Lu2GeBr2 (P-3m1)

This crystal was modelled from La2GeBr2 (P-3m1; itself a constructed crystal) by replacing La by Lu.

rev-vdW-DF2: plane-wave DFT (VASP), gave the structure
HSE06+D3(BJ): hybrid DFT (VASP), at the rev-vdW-DF2 geometry
PET-OMAD-S+D3(BJ): machine-learned potential, relaxed for itself
r2SCAN+D3(BJ): meta-GGA DFT (VASP), relaxed for itself

Computing times, on virtual CPUs of a shared Intel Xeon server
Method | k-points | One run
rev-vdW-DF2 (VASP) | 10×10×4 | 92 s on 4 CPUs
r2SCAN+D3(BJ) (VASP) | 10×10×4 | 93 s on 8 CPUs
MS0 (VASP) | 10×10×4 | 3.3 min on 2 CPUs
HSE06+D3(BJ) (VASP) | 10×10×4 | 40 min on 16 CPUs
PET-OMAD-S+D3(BJ) | n/a | under 1 s on 1 CPU
One run is the wall time to compute the 5-atom cell from scratch, at fixed geometry with those k-points, plus any analysis of its bands, orbitals and charges, which differs between methods. HSE06+D3(BJ) (VASP) takes its exact exchange from every second k-point along each axis.

The formation energy's elemental references include the Br2 molecule.

data_Lu2GeBr2
_symmetry_space_group_name_H-M 'P-3m1'
_symmetry_Int_Tables_number 164
_cell_length_a 4.018
_cell_length_b 4.018
_cell_length_c 9.71
_cell_angle_alpha 90
_cell_angle_beta 90
_cell_angle_gamma 120
loop_
_atom_site_label
_atom_site_fract_x
_atom_site_fract_y
_atom_site_fract_z
Ge1 0 0 0
Br1 0.6667 0.3333 0.3381
Lu1 0.3333 0.6667 0.1585

Lu has 3 Br at 2.90 and 3 Ge at 2.78 Å.

Property | rev-vdW-DF2 | HSE06+D3(BJ) | PET-OMAD-S+D3(BJ) | r2SCAN+D3(BJ)
Band gap (eV) | 0.02 | 0.48 | n/a | 0.28
Formation energy (eV/atom) | −1.531 | n/a | −1.464 | −1.707
Volume per atom (Å³) | 27.15 | n/a | 24.80 | 27.22
Bulk modulus (GPa) | n/a | n/a | 31 | n/a

At 0 K, PET-OMAD-S+D3(BJ) finds no imaginary vibration in a supercell of 80 atoms.